Relaxed structures from a DFT study of an adlayer of CH3 on Si-terminated NiSi2(111)

They can include metastable forms and reference structures, such as a clean host or a free molecule. Learned potentials proposed many of the starting structures, and made any amorphous part.

A slab (C10H30Ni36Si72), relaxed in rev-vdW-DF2 with the first 54 atoms held:
148
Lattice="11.5344 0 0 -5.7672 9.9891 0 0 0 27.5" pbc="T T F"
Si 0 2.22 6
Si 3.845 2.22 6
Si 7.69 2.22 6
Si -1.922 5.55 6
Si 1.922 5.55 6
Si 5.767 5.55 6
Si -3.845 8.879 6
Si 0 8.879 6
Si 3.845 8.879 6
Ni 1.922 1.11 6.785
Ni 5.767 1.11 6.785
Ni 9.612 1.11 6.785
Ni 0 4.44 6.785
Ni 3.845 4.44 6.785
Ni 7.69 4.44 6.785
Ni -1.922 7.769 6.785
Ni 1.922 7.769 6.785
Ni 5.767 7.769 6.785
Si 0 0 7.57
Si 3.845 0 7.57
Si 7.69 0 7.57
Si -1.922 3.33 7.57
Si 1.922 3.33 7.57
Si 5.767 3.33 7.57
Si -3.845 6.659 7.57
Si 0 6.659 7.57
Si 3.845 6.659 7.57
Si 1.922 1.11 9.139
Si 5.767 1.11 9.139
Si 9.612 1.11 9.139
Si 0 4.44 9.139
Si 3.845 4.44 9.139
Si 7.69 4.44 9.139
Si -1.922 7.769 9.139
Si 1.922 7.769 9.139
Si 5.767 7.769 9.139
Ni 0 0 9.924
Ni 3.845 0 9.924
Ni 7.69 0 9.924
Ni -1.922 3.33 9.924
Ni 1.922 3.33 9.924
Ni 5.767 3.33 9.924
Ni -3.845 6.659 9.924
Ni 0 6.659 9.924
Ni 3.845 6.659 9.924
Si 0 2.22 10.709
Si 3.845 2.22 10.709
Si 7.69 2.22 10.709
Si -1.922 5.55 10.709
Si 1.922 5.55 10.709
Si 5.767 5.55 10.709
Si -3.845 8.879 10.709
Si 0 8.879 10.709
Si 3.845 8.879 10.709
Si -1.893 3.311 12.291
Si 1.943 3.319 12.293
Si 5.79 3.318 12.297
Si -3.807 6.633 12.29
Si 0.033 6.641 12.285
Si 3.865 6.646 12.292
Si -5.732 9.968 12.303
Si -1.883 9.972 12.29
Si 1.95 9.973 12.291
Ni 0.023 2.215 13.044
Ni 3.874 2.205 13.04
Ni 7.712 2.208 13.031
Ni -1.875 5.52 13.031
Ni 1.95 5.534 13.01
Ni 5.798 5.534 13.039
Ni 0.045 8.855 13.033
Ni 3.858 8.861 13.042
Ni -3.78 8.842 13.062
Si 1.948 1.099 13.756
Si 5.8 1.077 13.785
Si 9.633 1.096 13.788
Si 3.868 4.429 13.82
Si 7.737 4.428 13.786
Si -1.849 7.724 13.82
Si 5.789 7.755 13.753
Si 0.036 4.435 13.876
Si 1.94 7.741 13.873
Si 1.963 5.526 15.417
Si 0.025 2.242 15.514
Si 3.877 2.23 15.502
Si 7.725 2.199 15.505
Si -1.853 5.537 15.51
Si 5.784 5.523 15.497
Si 0.033 8.827 15.513
Si 3.829 8.843 15.512
Si -3.855 8.886 15.513
Ni 1.943 1.111 15.983
Ni 5.807 1.1 16.012
Ni 9.636 1.091 16.025
Ni 7.725 4.408 16.014
Ni 5.771 7.761 15.979
Ni 3.857 4.442 16.08
Ni -1.967 7.785 16.059
Ni 0.083 4.463 16.157
Ni 1.929 7.687 16.151
Si 3.868 0.037 16.851
Si -1.887 3.322 16.934
Si 5.804 3.313 16.917
Si 7.654 6.618 16.85
Si -5.754 9.986 16.86
Si 1.937 9.961 16.934
Si 1.971 3.295 16.966
Si 3.893 6.649 16.964
Si 0.678 6.268 17.628
H -1.597 7.523 18.017
C -0.769 7.039 18.57
C 0.014 0.047 18.764
C 7.672 0.02 18.844
C 3.936 0.07 18.755
C 2.001 2.839 18.827
C 5.832 3.322 18.827
C 9.618 3.262 18.841
C 7.558 6.547 18.751
C 4.258 6.959 18.82
H 1.943 1.754 18.923
H 5.22 7.464 18.908
H 6.661 5.99 19.042
H -0.074 1.086 19.105
H 3.782 1.091 19.115
H -0.843 9.729 19.093
H 7.24 0.962 19.208
H 5.282 2.461 19.229
H 8.928 2.484 19.197
H -0.913 3.031 19.223
H 6.864 3.287 19.201
H 5.36 4.239 19.206
H 2.462 5.235 19.236
H -3.111 6.021 19.164
H -1.205 6.229 19.172
H -4.018 7.549 19.203
H 3.482 7.607 19.244
H 1.301 9.175 19.231
H -2.592 9.408 19.21
H 4.926 9.478 19.161
H -4.833 9.606 19.184
H 2.922 9.913 19.249
H 2.923 3.191 19.311
H -2.228 4.228 19.262
C 1.527 5.791 19.277
H -0.368 7.784 19.272
H 1.148 3.277 19.356
H 4.294 6.036 19.412
H 1.7 6.723 19.837
H 0.796 5.206 19.856

A slab (C10H30Ni36Si72), relaxed in rev-vdW-DF2 with the first 54 atoms held:
148
Lattice="11.5344 0 0 -5.7672 9.9891 0 0 0 27.5" pbc="T T F"
Si 0 2.22 6
Si 3.845 2.22 6
Si 7.69 2.22 6
Si -1.922 5.55 6
Si 1.922 5.55 6
Si 5.767 5.55 6
Si -3.845 8.879 6
Si 0 8.879 6
Si 3.845 8.879 6
Ni 1.922 1.11 6.785
Ni 5.767 1.11 6.785
Ni 9.612 1.11 6.785
Ni 0 4.44 6.785
Ni 3.845 4.44 6.785
Ni 7.69 4.44 6.785
Ni -1.922 7.769 6.785
Ni 1.922 7.769 6.785
Ni 5.767 7.769 6.785
Si 0 0 7.57
Si 3.845 0 7.57
Si 7.69 0 7.57
Si -1.922 3.33 7.57
Si 1.922 3.33 7.57
Si 5.767 3.33 7.57
Si -3.845 6.659 7.57
Si 0 6.659 7.57
Si 3.845 6.659 7.57
Si 1.922 1.11 9.139
Si 5.767 1.11 9.139
Si 9.612 1.11 9.139
Si 0 4.44 9.139
Si 3.845 4.44 9.139
Si 7.69 4.44 9.139
Si -1.922 7.769 9.139
Si 1.922 7.769 9.139
Si 5.767 7.769 9.139
Ni 0 0 9.924
Ni 3.845 0 9.924
Ni 7.69 0 9.924
Ni -1.922 3.33 9.924
Ni 1.922 3.33 9.924
Ni 5.767 3.33 9.924
Ni -3.845 6.659 9.924
Ni 0 6.659 9.924
Ni 3.845 6.659 9.924
Si 0 2.22 10.709
Si 3.845 2.22 10.709
Si 7.69 2.22 10.709
Si -1.922 5.55 10.709
Si 1.922 5.55 10.709
Si 5.767 5.55 10.709
Si -3.845 8.879 10.709
Si 0 8.879 10.709
Si 3.845 8.879 10.709
Si -1.895 3.309 12.291
Si 1.941 3.317 12.293
Si 5.788 3.317 12.297
Si -3.808 6.632 12.29
Si 0.031 6.64 12.285
Si 3.863 6.645 12.292
Si -5.734 9.966 12.303
Si -1.884 9.971 12.29
Si 1.948 9.972 12.291
Ni 0.021 2.213 13.044
Ni 3.872 2.204 13.04
Ni 7.71 2.206 13.031
Ni -1.877 5.518 13.031
Ni 1.948 5.532 13.01
Ni 5.796 5.532 13.04
Ni 0.043 8.853 13.034
Ni 3.855 8.859 13.042
Ni -3.782 8.841 13.061
Si 1.946 1.097 13.755
Si 5.798 1.075 13.785
Si 9.631 1.095 13.788
Si 3.866 4.427 13.82
Si 7.735 4.426 13.786
Si -1.851 7.722 13.819
Si 5.787 7.753 13.753
Si 0.033 4.433 13.876
Si 1.938 7.739 13.873
Si 1.958 5.522 15.417
Si 0.02 2.236 15.514
Si 3.872 2.225 15.502
Si 7.719 2.194 15.505
Si -1.858 5.532 15.51
Si 5.778 5.519 15.498
Si 0.028 8.822 15.514
Si 3.823 8.838 15.512
Si -3.861 8.88 15.513
Ni 1.938 1.105 15.982
Ni 5.802 1.096 16.013
Ni 9.63 1.086 16.025
Ni 7.719 4.403 16.015
Ni 5.766 7.756 15.979
Ni 3.852 4.437 16.081
Ni -1.972 7.779 16.058
Ni 0.078 4.458 16.156
Ni 1.924 7.682 16.152
Si 3.863 0.031 16.851
Si -1.892 3.318 16.934
Si 5.799 3.308 16.917
Si 7.649 6.614 16.851
Si -5.759 9.982 16.86
Si 1.932 9.957 16.935
Si 1.966 3.29 16.965
Si 3.888 6.644 16.964
Si 0.674 6.261 17.629
H -1.6 7.513 18.02
C -0.774 7.026 18.574
C 0.002 0.044 18.763
C 7.663 0.013 18.845
C 3.928 0.058 18.755
C 1.992 2.826 18.824
C 5.822 3.316 18.827
C 9.605 3.258 18.841
C 7.548 6.545 18.751
C 4.25 6.953 18.821
H 1.937 1.74 18.915
H 5.212 7.46 18.911
H 6.654 5.983 19.041
H -0.09 1.082 19.103
H 3.778 1.079 19.119
H -0.853 9.712 19.094
H 7.229 0.955 19.209
H 5.271 2.454 19.226
H 8.922 2.474 19.194
H -0.925 3.037 19.227
H 6.854 3.279 19.204
H 5.35 4.233 19.206
H 2.458 5.221 19.232
H -3.118 6.028 19.169
H -1.211 6.211 19.168
H -4.036 7.548 19.201
H 3.473 7.6 19.245
H 1.29 9.168 19.228
H -2.604 9.399 19.207
H 4.913 9.473 19.157
H -4.846 9.605 19.188
H 2.911 3.178 19.313
H -2.252 4.221 19.259
C 1.523 5.778 19.275
H -0.375 7.766 19.282
H 2.911 9.904 19.252
H 1.136 3.259 19.352
H 4.287 6.029 19.413
H 1.696 6.707 19.84
H 0.792 5.189 19.852

A slab (C10H30Ni36Si72), relaxed in rev-vdW-DF2 with the first 54 atoms held:
148
Lattice="11.5344 0 0 -5.7672 9.9891 0 0 0 27.5" pbc="T T F"
Si 0 2.22 6
Si 3.845 2.22 6
Si 7.69 2.22 6
Si -1.922 5.55 6
Si 1.922 5.55 6
Si 5.767 5.55 6
Si -3.845 8.879 6
Si 0 8.879 6
Si 3.845 8.879 6
Ni 1.922 1.11 6.785
Ni 5.767 1.11 6.785
Ni 9.612 1.11 6.785
Ni 0 4.44 6.785
Ni 3.845 4.44 6.785
Ni 7.69 4.44 6.785
Ni -1.922 7.769 6.785
Ni 1.922 7.769 6.785
Ni 5.767 7.769 6.785
Si 0 0 7.57
Si 3.845 0 7.57
Si 7.69 0 7.57
Si -1.922 3.33 7.57
Si 1.922 3.33 7.57
Si 5.767 3.33 7.57
Si -3.845 6.659 7.57
Si 0 6.659 7.57
Si 3.845 6.659 7.57
Si 1.922 1.11 9.139
Si 5.767 1.11 9.139
Si 9.612 1.11 9.139
Si 0 4.44 9.139
Si 3.845 4.44 9.139
Si 7.69 4.44 9.139
Si -1.922 7.769 9.139
Si 1.922 7.769 9.139
Si 5.767 7.769 9.139
Ni 0 0 9.924
Ni 3.845 0 9.924
Ni 7.69 0 9.924
Ni -1.922 3.33 9.924
Ni 1.922 3.33 9.924
Ni 5.767 3.33 9.924
Ni -3.845 6.659 9.924
Ni 0 6.659 9.924
Ni 3.845 6.659 9.924
Si 0 2.22 10.709
Si 3.845 2.22 10.709
Si 7.69 2.22 10.709
Si -1.922 5.55 10.709
Si 1.922 5.55 10.709
Si 5.767 5.55 10.709
Si -3.845 8.879 10.709
Si 0 8.879 10.709
Si 3.845 8.879 10.709
Si -1.874 3.302 12.301
Si 1.953 3.308 12.288
Si 5.779 3.302 12.3
Si 0.03 6.643 12.284
Si 3.876 6.642 12.283
Si -3.815 6.663 12.3
Si -5.734 9.974 12.288
Si -1.897 9.974 12.287
Si 1.952 9.972 12.284
Ni 7.722 2.2 13.021
Ni -1.889 5.532 13.021
Ni 1.955 5.537 13.023
Ni 5.797 5.532 13.021
Ni 0.036 8.858 13.025
Ni 3.871 8.858 13.023
Ni 0.07 2.18 13.08
Ni 3.839 2.179 13.078
Ni -3.813 8.905 13.078
Si 5.798 1.087 13.767
Si 9.647 1.086 13.767
Si 0.038 4.422 13.768
Si 3.872 4.42 13.766
Si 7.723 4.421 13.774
Si -1.887 7.754 13.767
Si 1.955 7.75 13.805
Si 5.797 7.755 13.766
Si 1.959 1.089 14.02
Si 0.071 2.18 15.537
Si 3.883 2.178 15.534
Si 7.745 2.189 15.478
Si -1.868 5.518 15.478
Si 1.978 5.539 15.463
Si 5.822 5.517 15.477
Si 0.07 8.838 15.465
Si 3.881 8.837 15.464
Si -3.792 8.867 15.534
Ni 5.826 1.084 16.001
Ni 9.665 1.083 16.002
Ni 0.05 4.41 16.002
Ni 3.905 4.408 16.001
Ni 7.744 4.408 16.016
Ni -1.872 7.733 16.001
Ni 5.823 7.732 16.001
Ni 1.975 7.739 16.061
Ni 1.978 1.078 16.435
Si -1.884 3.308 16.878
Si 5.837 3.307 16.878
Si 1.978 3.439 16.93
Si -3.791 6.61 16.878
Si 0.041 6.624 16.925
Si 3.91 6.621 16.923
Si -1.746 9.888 16.932
Si 5.701 9.887 16.93
Si 1.976 9.972 16.925
C 1.974 1.081 18.481
C 7.745 0.118 18.84
C -1.857 3.294 18.783
C 5.792 3.29 18.783
C 1.964 3.959 18.762
H 1.965 5.053 18.764
C -0.083 6.566 18.84
C 4.009 6.556 18.839
C -3.803 6.659 18.782
H -0.353 9.087 18.775
H 4.3 9.086 18.765
C -1.3 9.636 18.766
C 5.248 9.631 18.762
H 1.973 0.061 18.872
H 1.089 1.591 18.869
H 2.857 1.592 18.872
H 4.879 2.796 19.148
H -3.777 7.697 19.148
H 6.85 0.643 19.187
H 8.626 0.671 19.181
H -0.974 2.756 19.159
H 6.662 2.752 19.182
H 8.777 2.805 19.176
H -1.831 4.321 19.173
H 5.815 4.315 19.176
H -0.089 5.529 19.191
H 4.048 5.517 19.182
H -2.932 6.126 19.186
H 6.826 6.176 19.172
H -1.005 7.051 19.176
H 4.908 7.071 19.193
H 4.615 0.594 19.302
H 10.869 0.586 19.303
H 1.067 3.616 19.294
H 2.849 3.614 19.312
H 3.133 7.037 19.298
H 0.768 7.082 19.308
H -2.045 9.041 19.311
H 5.991 9.031 19.304
H 1.995 9.111 19.308

A slab (C11H33Ni36Si72), relaxed in rev-vdW-DF2 with the first 54 atoms held:
152
Lattice="11.5344 0 0 -5.7672 9.9891 0 0 0 27.5" pbc="T T F"
Si 0 2.22 6
Si 3.845 2.22 6
Si 7.69 2.22 6
Si -1.922 5.55 6
Si 1.922 5.55 6
Si 5.767 5.55 6
Si -3.845 8.879 6
Si 0 8.879 6
Si 3.845 8.879 6
Ni 1.922 1.11 6.785
Ni 5.767 1.11 6.785
Ni 9.612 1.11 6.785
Ni 0 4.44 6.785
Ni 3.845 4.44 6.785
Ni 7.69 4.44 6.785
Ni -1.922 7.769 6.785
Ni 1.922 7.769 6.785
Ni 5.767 7.769 6.785
Si 0 0 7.57
Si 3.845 0 7.57
Si 7.69 0 7.57
Si -1.922 3.33 7.57
Si 1.922 3.33 7.57
Si 5.767 3.33 7.57
Si -3.845 6.659 7.57
Si 0 6.659 7.57
Si 3.845 6.659 7.57
Si 1.922 1.11 9.139
Si 5.767 1.11 9.139
Si 9.612 1.11 9.139
Si 0 4.44 9.139
Si 3.845 4.44 9.139
Si 7.69 4.44 9.139
Si -1.922 7.769 9.139
Si 1.922 7.769 9.139
Si 5.767 7.769 9.139
Ni 0 0 9.924
Ni 3.845 0 9.924
Ni 7.69 0 9.924
Ni -1.922 3.33 9.924
Ni 1.922 3.33 9.924
Ni 5.767 3.33 9.924
Ni -3.845 6.659 9.924
Ni 0 6.659 9.924
Ni 3.845 6.659 9.924
Si 0 2.22 10.709
Si 3.845 2.22 10.709
Si 7.69 2.22 10.709
Si -1.922 5.55 10.709
Si 1.922 5.55 10.709
Si 5.767 5.55 10.709
Si -3.845 8.879 10.709
Si 0 8.879 10.709
Si 3.845 8.879 10.709
Si -1.903 3.314 12.29
Si 1.95 3.306 12.287
Si 5.794 3.313 12.288
Si -3.808 6.635 12.287
Si 0.031 6.64 12.297
Si 3.878 6.646 12.287
Si -5.733 9.969 12.304
Si -1.883 9.968 12.287
Si 1.944 9.979 12.29
Ni 0.022 2.21 13.049
Ni 3.888 2.19 13.039
Ni 7.71 2.207 13.004
Ni -1.899 5.521 13.038
Ni 1.979 5.516 13.022
Ni 5.814 5.526 13.039
Ni 0.035 8.871 13.038
Ni 3.864 8.864 13.048
Ni -3.787 8.845 13.071
Si 1.96 1.103 13.752
Si 9.624 1.102 13.818
Si 0.018 4.434 13.828
Si 3.906 4.403 13.82
Si -1.852 7.727 13.836
Si 5.791 7.739 13.751
Si 1.935 7.755 13.828
Si 5.803 1.089 13.879
Si 7.724 4.417 13.879
Si 7.721 2.199 15.405
Si 1.891 5.565 15.394
Si -0.009 2.237 15.505
Si 3.893 2.244 15.507
Si -1.917 5.529 15.516
Si 5.768 5.492 15.507
Si -3.854 8.882 15.523
Si 0.017 8.881 15.516
Si 3.822 8.874 15.505
Ni 1.927 1.098 15.966
Ni 5.777 7.768 15.966
Ni 9.597 1.116 16.075
Ni 5.843 1.161 16.145
Ni 7.681 4.344 16.145
Ni 0.032 4.479 16.087
Ni 3.75 4.492 16.074
Ni 1.901 7.718 16.087
Ni -1.972 7.794 16.075
Si 11.531 0 16.855
Si 3.863 0.067 16.881
Si 1.885 3.287 16.888
Si 7.637 6.606 16.881
Si 3.861 6.71 16.888
Si -1.891 3.335 16.995
Si 1.931 9.955 16.995
Si 6.437 2.94 17.643
Si 0.661 6.275 17.556
H 4.191 4.237 18.015
H -1.58 7.565 18.028
C -0.734 7.076 18.549
C 5.011 3.758 18.584
C 1.827 2.784 18.735
C 4.267 7.01 18.736
C 11.497 0.02 18.758
C 3.86 0.103 18.787
H 1.959 1.703 18.79
C 7.599 6.588 18.787
H 5.266 7.444 18.791
C -1.549 3.585 18.867
C 1.884 9.531 18.867
H -0.638 4.178 18.967
H 2.512 5.21 19.047
H 1.822 8.445 18.964
H -0.059 1.056 19.112
H 3.851 1.141 19.133
H 6.696 6.069 19.127
H 4.823 9.509 19.113
H 0.85 3.027 19.158
H 4.566 2.988 19.229
H 5.45 4.52 19.244
C 1.573 5.748 19.16
H -3.071 6.037 19.17
H -1.157 6.296 19.196
H -3.922 7.598 19.222
H 3.563 7.727 19.163
H -0.274 7.829 19.203
H -4.934 9.507 19.203
H -2.771 9.566 19.22
H -0.995 9.621 19.165
H 8.197 1.921 19.3
C 7.255 2.466 19.31
H -2.369 4.133 19.339
H 4.244 6.106 19.349
H 1 9.969 19.34
H -1.418 2.637 19.405
H 2.592 3.262 19.352
H 2.771 9.887 19.406
H 0.89 5.125 19.757
H 1.765 6.65 19.76
H 6.514 1.876 19.871
H 7.397 3.402 19.873

A slab (C11H33Ni36Si72), relaxed in rev-vdW-DF2 with the first 54 atoms held:
152
Lattice="11.5344 0 0 -5.7672 9.9891 0 0 0 27.5" pbc="T T F"
Si 0 2.22 6
Si 3.845 2.22 6
Si 7.69 2.22 6
Si -1.922 5.55 6
Si 1.922 5.55 6
Si 5.767 5.55 6
Si -3.845 8.879 6
Si 0 8.879 6
Si 3.845 8.879 6
Ni 1.922 1.11 6.785
Ni 5.767 1.11 6.785
Ni 9.612 1.11 6.785
Ni 0 4.44 6.785
Ni 3.845 4.44 6.785
Ni 7.69 4.44 6.785
Ni -1.922 7.769 6.785
Ni 1.922 7.769 6.785
Ni 5.767 7.769 6.785
Si 0 0 7.57
Si 3.845 0 7.57
Si 7.69 0 7.57
Si -1.922 3.33 7.57
Si 1.922 3.33 7.57
Si 5.767 3.33 7.57
Si -3.845 6.659 7.57
Si 0 6.659 7.57
Si 3.845 6.659 7.57
Si 1.922 1.11 9.139
Si 5.767 1.11 9.139
Si 9.612 1.11 9.139
Si 0 4.44 9.139
Si 3.845 4.44 9.139
Si 7.69 4.44 9.139
Si -1.922 7.769 9.139
Si 1.922 7.769 9.139
Si 5.767 7.769 9.139
Ni 0 0 9.924
Ni 3.845 0 9.924
Ni 7.69 0 9.924
Ni -1.922 3.33 9.924
Ni 1.922 3.33 9.924
Ni 5.767 3.33 9.924
Ni -3.845 6.659 9.924
Ni 0 6.659 9.924
Ni 3.845 6.659 9.924
Si 0 2.22 10.709
Si 3.845 2.22 10.709
Si 7.69 2.22 10.709
Si -1.922 5.55 10.709
Si 1.922 5.55 10.709
Si 5.767 5.55 10.709
Si -3.845 8.879 10.709
Si 0 8.879 10.709
Si 3.845 8.879 10.709
Si -1.884 3.33 12.29
Si 1.945 3.314 12.294
Si 5.791 3.338 12.288
Si 0.013 6.637 12.28
Si 3.85 6.638 12.281
Si -3.817 6.667 12.281
Si -5.74 9.965 12.309
Si -1.891 9.981 12.286
Si 1.938 9.972 12.298
Ni 3.883 2.228 13.049
Ni 1.923 5.517 13.028
Ni -1.905 5.55 13.015
Ni 5.779 5.565 13.023
Ni -3.785 8.877 13.024
Ni 0.035 2.22 13.055
Ni 7.714 2.231 13.062
Ni 0.004 8.84 13.053
Ni 3.853 8.832 13.069
Si 5.784 1.073 13.737
Si 9.65 1.091 13.732
Si 1.958 1.103 13.821
Si 3.858 4.459 13.801
Si 7.71 4.473 13.801
Si 1.916 7.719 13.809
Si 5.832 7.767 13.84
Si 0.001 4.451 13.893
Si -1.891 7.728 13.945
Si -1.938 5.524 15.445
Si -3.719 8.874 15.438
Si 7.75 2.145 15.496
Si 0.099 2.229 15.522
Si 3.886 2.203 15.503
Si 1.918 5.53 15.497
Si 5.841 5.543 15.453
Si 0.023 8.764 15.525
Si 4.011 8.846 15.521
Ni 5.804 1.042 15.953
Ni 9.718 1.078 15.953
Ni 7.714 4.316 16.042
Ni 3.869 4.437 16.027
Ni 2.08 7.767 16.039
Ni 2.005 1.077 16.078
Ni 5.961 7.784 16.099
Ni -0.011 4.457 16.161
Ni -1.915 7.668 16.275
Si 7.777 0.005 16.791
Si 5.745 3.24 16.84
Si 0.097 0 16.93
Si -1.865 3.244 16.893
Si 4.031 6.642 16.9
Si 1.963 3.334 16.96
Si -1.833 9.952 16.955
Si -0.605 6.229 17.687
Si -3.802 7.374 17.667
H 1.666 7.564 17.849
H 7.816 4.814 17.919
H 6.222 5.529 18.24
C 7.292 5.68 18.378
C 0.958 6.964 18.46
C 7.738 0.064 18.694
C 5.597 3.172 18.746
C 4.337 0.049 18.827
C 11.295 0.222 18.795
C 9.464 2.998 18.776
C 4.061 6.756 18.82
H 10.482 0.93 18.931
C 1.96 3.267 18.866
H 1.531 6.116 18.858
H 5.314 0.514 18.961
H 7.471 1.07 19.039
H 9.078 1.997 18.966
H 4.886 2.389 19.015
H 5.215 4.117 19.148
H 1.22 9.365 19.087
H 2.944 9.775 19.121
H 2.786 2.646 19.238
H 1.013 2.831 19.215
H 6.56 2.954 19.231
H 8.756 3.701 19.221
H 5.091 6.879 19.173
H 3.478 7.619 19.165
H -1.389 9.023 19.238
H 0.639 0.617 19.317
H -1.107 3.11 19.289
H 2.061 4.269 19.307
H 3.643 5.852 19.286
H 0.682 7.601 19.312
H 5.242 9.258 19.256
H 3.594 0.625 19.395
C -3.818 8.241 19.368
H -3.711 9.321 19.401
H 7.49 5.625 19.46
C -1.228 5.842 19.471
H -2.208 5.408 19.635
H -0.478 5.181 19.936
H 6.778 7.968 19.872
H -1.186 6.797 20.019
H -3.004 7.791 19.955

A slab (C11H33Ni36Si72), relaxed in rev-vdW-DF2 with the first 54 atoms held:
152
Lattice="11.5344 0 0 -5.7672 9.9891 0 0 0 27.5" pbc="T T F"
Si 0 2.22 6
Si 3.845 2.22 6
Si 7.69 2.22 6
Si -1.922 5.55 6
Si 1.922 5.55 6
Si 5.767 5.55 6
Si -3.845 8.879 6
Si 0 8.879 6
Si 3.845 8.879 6
Ni 1.922 1.11 6.785
Ni 5.767 1.11 6.785
Ni 9.612 1.11 6.785
Ni 0 4.44 6.785
Ni 3.845 4.44 6.785
Ni 7.69 4.44 6.785
Ni -1.922 7.769 6.785
Ni 1.922 7.769 6.785
Ni 5.767 7.769 6.785
Si 0 0 7.57
Si 3.845 0 7.57
Si 7.69 0 7.57
Si -1.922 3.33 7.57
Si 1.922 3.33 7.57
Si 5.767 3.33 7.57
Si -3.845 6.659 7.57
Si 0 6.659 7.57
Si 3.845 6.659 7.57
Si 1.922 1.11 9.139
Si 5.767 1.11 9.139
Si 9.612 1.11 9.139
Si 0 4.44 9.139
Si 3.845 4.44 9.139
Si 7.69 4.44 9.139
Si -1.922 7.769 9.139
Si 1.922 7.769 9.139
Si 5.767 7.769 9.139
Ni 0 0 9.924
Ni 3.845 0 9.924
Ni 7.69 0 9.924
Ni -1.922 3.33 9.924
Ni 1.922 3.33 9.924
Ni 5.767 3.33 9.924
Ni -3.845 6.659 9.924
Ni 0 6.659 9.924
Ni 3.845 6.659 9.924
Si 0 2.22 10.709
Si 3.845 2.22 10.709
Si 7.69 2.22 10.709
Si -1.922 5.55 10.709
Si 1.922 5.55 10.709
Si 5.767 5.55 10.709
Si -3.845 8.879 10.709
Si 0 8.879 10.709
Si 3.845 8.879 10.709
Si -1.884 3.332 12.29
Si 1.945 3.315 12.294
Si 5.79 3.34 12.288
Si 0.013 6.638 12.28
Si 3.849 6.639 12.281
Si -3.817 6.668 12.281
Si -5.741 9.966 12.309
Si -1.892 9.983 12.286
Si 1.938 9.973 12.298
Ni 3.882 2.23 13.049
Ni 1.922 5.518 13.028
Ni -1.906 5.552 13.015
Ni 5.778 5.566 13.023
Ni -3.786 8.879 13.024
Ni 0.034 2.222 13.055
Ni 7.713 2.232 13.062
Ni 0.003 8.841 13.053
Ni 3.852 8.834 13.069
Si 5.783 1.074 13.737
Si 9.65 1.092 13.732
Si 1.957 1.104 13.821
Si 3.858 4.46 13.8
Si 7.708 4.474 13.801
Si 1.915 7.721 13.809
Si 5.831 7.768 13.84
Si 0 4.452 13.893
Si -1.893 7.729 13.945
Si -1.941 5.527 15.445
Si -3.721 8.876 15.438
Si 7.748 2.147 15.496
Si 0.097 2.232 15.521
Si 3.883 2.206 15.502
Si 1.915 5.533 15.498
Si 5.839 5.546 15.453
Si 0.02 8.767 15.525
Si 4.009 8.849 15.52
Ni 5.801 1.045 15.953
Ni 9.716 1.081 15.952
Ni 7.711 4.319 16.042
Ni 3.866 4.44 16.026
Ni 2.078 7.771 16.038
Ni 2.003 1.08 16.078
Ni 5.959 7.787 16.099
Ni -0.013 4.46 16.161
Ni -1.918 7.671 16.276
Si 7.775 0.008 16.791
Si 5.741 3.244 16.839
Si 0.095 0.003 16.93
Si -1.868 3.247 16.893
Si 4.027 6.645 16.899
Si 1.96 3.337 16.96
Si -1.836 9.955 16.955
Si -0.608 6.23 17.687
Si -3.804 7.377 17.667
H 7.808 4.816 17.918
H 1.66 7.569 17.851
H 6.218 5.536 18.247
C 7.289 5.683 18.38
C 0.951 6.971 18.462
C 7.734 0.071 18.694
C 5.59 3.176 18.745
C 4.332 0.053 18.827
C 11.295 0.225 18.795
C 9.458 2.999 18.775
C 4.057 6.762 18.82
H 10.482 0.934 18.931
C 1.954 3.273 18.866
H 1.524 6.127 18.868
H 5.308 0.52 18.963
H 7.466 1.077 19.037
H 9.077 1.996 18.963
H 4.878 2.393 19.013
H 5.206 4.122 19.145
H 1.215 9.372 19.085
H 2.939 9.782 19.123
H 2.778 2.652 19.241
H 1.006 2.84 19.213
H 6.551 2.96 19.233
H 8.745 3.697 19.218
H 5.086 6.887 19.173
H 3.473 7.625 19.162
H -1.393 9.028 19.24
H 0.639 0.622 19.316
H -1.115 3.115 19.29
H 2.055 4.276 19.304
H 3.639 5.859 19.287
H 0.67 7.613 19.31
H 5.242 9.263 19.257
H 3.588 0.629 19.394
C -3.82 8.243 19.369
H -3.714 9.323 19.403
H 7.492 5.628 19.461
C -1.231 5.84 19.47
H -2.208 5.401 19.633
H -0.478 5.181 19.935
H 6.775 7.969 19.874
H -1.193 6.794 20.02
H -3.006 7.793 19.956
